Relaxed crystal structures

Ni3Al2Si (P-3m1), relaxed in PBEsol:
{"group": "P-3m1", "cell": {"a": 4, "c": 4.919}, "sites": [["Si", "1a", 0, 0, 0], ["Al", "2d", "1/3", "2/3", 0.3388], ["Ni", "1b", 0, 0, 0.5], ["Ni", "2d", "1/3", "2/3", 0.8473]]}

Ni3Ga2Si (P-3m1), relaxed in r2SCAN:
{"group": "P-3m1", "cell": {"a": 4.016, "c": 4.959}, "sites": [["Si", "1a", 0, 0, 0], ["Ga", "2d", "1/3", "2/3", 0.3424], ["Ni", "1b", 0, 0, 0.5], ["Ni", "2d", "1/3", "2/3", 0.8545]]}

Ni3BeSi2 (P-3m1), relaxed in r2SCAN:
{"group": "P-3m1", "cell": {"a": 3.855, "c": 4.74}, "sites": [["Be", "1a", 0, 0, 0], ["Si", "2d", "1/3", "2/3", 0.3122], ["Ni", "1b", 0, 0, 0.5], ["Ni", "2d", "1/3", "2/3", 0.8194]]}

Ni4Cu2Be3Si3 (P-3m1), relaxed in r2SCAN:
{"group": "P-3m1", "cell": {"a": 3.846, "c": 9.452}, "sites": [["Si", "1a", 0, 0, 0], ["Ni", "2d", "1/3", "2/3", 0.0826], ["Be", "2d", "2/3", "1/3", 0.164], ["Cu", "2c", 0, 0, 0.2497], ["Si", "2d", "1/3", "2/3", 0.337], ["Ni", "2d", "2/3", "1/3", 0.4176], ["Be", "1b", 0, 0, 0.5]]}

Ni7Be5 (P-3m1), relaxed in r2SCAN:
{"group": "P-3m1", "cell": {"a": 3.707, "c": 9.111}, "sites": [["Ni", "1a", 0, 0, 0], ["Ni", "2d", "1/3", "2/3", 0.0982], ["Be", "2d", "2/3", "1/3", 0.1623], ["Ni", "2c", 0, 0, 0.2597], ["Be", "2d", "1/3", "2/3", 0.3375], ["Ni", "2d", "2/3", "1/3", 0.4184], ["Be", "1b", 0, 0, 0.5]]}

FeNi2Si3 (P-3m1), relaxed in r2SCAN:
{"group": "P-3m1", "cell": {"a": 3.937, "c": 4.836}, "sites": [["Si", "1a", 0, 0, 0], ["Si", "2d", "1/3", "2/3", 0.334], ["Fe", "1b", 0, 0, 0.5], ["Ni", "2d", "1/3", "2/3", 0.8253]]}

Ni3BeSi2 (P-3m1), relaxed in PBEsol:
{"group": "P-3m1", "cell": {"a": 3.854, "c": 4.742}, "sites": [["Be", "1a", 0, 0, 0], ["Si", "2d", "1/3", "2/3", 0.3101], ["Ni", "1b", 0, 0, 0.5], ["Ni", "2d", "1/3", "2/3", 0.8182]]}

Ni3BeSi2 (P212121), relaxed in r2SCAN:
{"group": "P2_12_12_1", "cell": {"a": 4.357, "b": 4.351, "c": 13.081}, "sites": [["Ni", "4a", 0.1522, 0.1455, 0.0497], ["Ni", "4a", 0.1443, 0.141, 0.3821], ["Ni", "4a", 0.1424, 0.1524, 0.7143], ["Si", "4a", 0.8441, 0.8366, 0.2827], ["Be", "4a", 0.842, 0.8507, 0.6139], ["Si", "4a", 0.8534, 0.8521, 0.9498]]}

Ni3BeSi2 (Pnma), relaxed in r2SCAN:
{"group": "Pnma", "cell": {"a": 5.287, "b": 8.362, "c": 5.937}, "sites": [["Ni", "4c", -0.0013, 0.25, 0.1859], ["Ni", "8d", 0.0087, 0.5862, 0.1921], ["Be", "4c", 0.1795, 0.25, 0.5554], ["Si", "8d", 0.1818, 0.5857, 0.5555]]}

Ni4Cu2Be3Si3 (P21), relaxed in r2SCAN:
{"group": "P2_1", "cell": {"a": 4.341, "b": 13.145, "c": 4.333, "beta": 90.83}, "sites": [["Cu", "2a", 0.1416, 0.0487, 0.8954], ["Ni", "2a", 0.151, 0.3826, 0.8958], ["Ni", "2a", 0.143, 0.7147, 0.8899], ["Ni", "2a", 0.6426, 0.1183, 0.6183], ["Ni", "2a", 0.654, 0.4511, 0.6049], ["Cu", "2a", 0.6594, 0.786, 0.5972], ["Be", "2a", 0.8452, 0.2817, 0.6048], ["Be", "2a", 0.8571, 0.6148, 0.5855], ["Be", "2a", 0.8455, 0.952, 0.5838], ["Si", "2a", 0.3414, 0.2186, 0.9003], ["Si", "2a", 0.3386, 0.5515, 0.8727], ["Si", "2a", 0.3312, 0.8815, 0.8938]]}

Ni4Cu2Be3Si3 (I4/mmm), relaxed in r2SCAN:
{"group": "I4/mmm", "cell": {"a": 3.861, "c": 16.298}, "sites": [["Si", "2a", 0, 0, 0], ["Be", "2b", 0, 0, 0.5], ["Ni", "8g", 0, 0.5, 0.0818], ["Be", "4e", 0, 0, 0.1607], ["Si", "4e", 0, 0, 0.3404], ["Cu", "4d", 0, 0.5, 0.25]]}

Ni4Cu2Be3Si3 (P63/mmc), relaxed in r2SCAN:
{"group": "P6_3/mmc", "cell": {"a": 3.738, "c": 21.295}, "sites": [["Be", "2a", 0, 0, 0], ["Be", "4e", 0, 0, 0.1487], ["Si", "4f", "1/3", "2/3", 0.0811], ["Si", "2d", "1/3", "2/3", 0.75], ["Cu", "4f", "1/3", "2/3", 0.1947], ["Ni", "4f", "1/3", "2/3", 0.5285], ["Ni", "4f", "1/3", "2/3", 0.6398]]}
